Relaxed structures from a DFT study of gaseous Te(SH)2; name: bis(sulfanyl)tellurium

They can include metastable forms and fragments. An ion may have rearranged or come apart. Learned potentials proposed many of the starting structures.

The neutral form of Te(SH)2 (2 H, 2 S and 1 Te atoms, singlet), relaxed in ωB97X-D3(BJ):
5
pbc="F F F"
Te 0.55 0.642 0.931
S -1.745 0.386 0.454
H -1.85 1.403 -0.412
S 1.542 -0.621 -0.795
H 1.502 -1.81 -0.179

The cation of Te(SH)2 (2 H, 2 S and 1 Te atoms, charge +1, doublet), relaxed in ωB97X-D3(BJ):
5
pbc="F F F"
Te 0.426 0.39 0.727
S -1.706 0.568 -0.16
H -1.948 1.736 0.464
S 1.098 -1.128 -0.888
H 2.13 -1.566 -0.144

The anion of Te(SH)2 (2 H, 2 S and 1 Te atoms, charge -1, doublet), relaxed in ωB97X-D3(BJ):
5
pbc="F F F"
Te 0.307 0.302 0.409
S -2.171 0.84 0.912
H -2.278 1.85 0.04
S 2.082 -0.92 -1.021
H 2.059 -2.072 -0.34
